Relaxed crystal structures

Ti24Al6BC18 (P-62m), no spin, relaxed in r2SCAN:
{"group": "P-62m", "cell": {"a": 5.338, "c": 23.375}, "sites": [["B", "1a", 0, 0, 0], ["Al", "3f", 0.3884, 0, 0], ["Ti", "6i", 0.6761, 0, 0.094], ["C", "2e", 0, 0, 0.1416], ["C", "4h", "1/3", "2/3", 0.1398], ["Ti", "6i", 0.3357, 0, 0.1969], ["C", "6i", 0.6671, 0, 0.2487], ["Ti", "2e", 0, 0, 0.2997], ["Ti", "4h", "1/3", "2/3", 0.2998], ["C", "6i", 0.3333, 0, 0.3575], ["Ti", "6i", 0.6668, 0, 0.4027], ["Al", "1b", 0, 0, 0.5], ["Al", "2d", "1/3", "2/3", 0.5]]}

AlN (P63mc), no spin, relaxed in r2SCAN:
{"group": "P6_3mc", "cell": {"a": 3.107, "c": 4.979}, "sites": [["Al", "2b", "1/3", "2/3", 0], ["N", "2b", "1/3", "2/3", 0.3816]]}

Ti4AlC3 (P63/mmc), relaxed in LDA:
{"group": "P6_3/mmc", "cell": {"a": 3.031, "c": 23.183}, "sites": [["Ti", "4e", 0, 0, 0.153], ["Ti", "4f", "1/3", "2/3", 0.0509], ["Al", "2c", "1/3", "2/3", 0.25], ["C", "2a", 0, 0, 0], ["C", "4f", "1/3", "2/3", 0.6078]]}
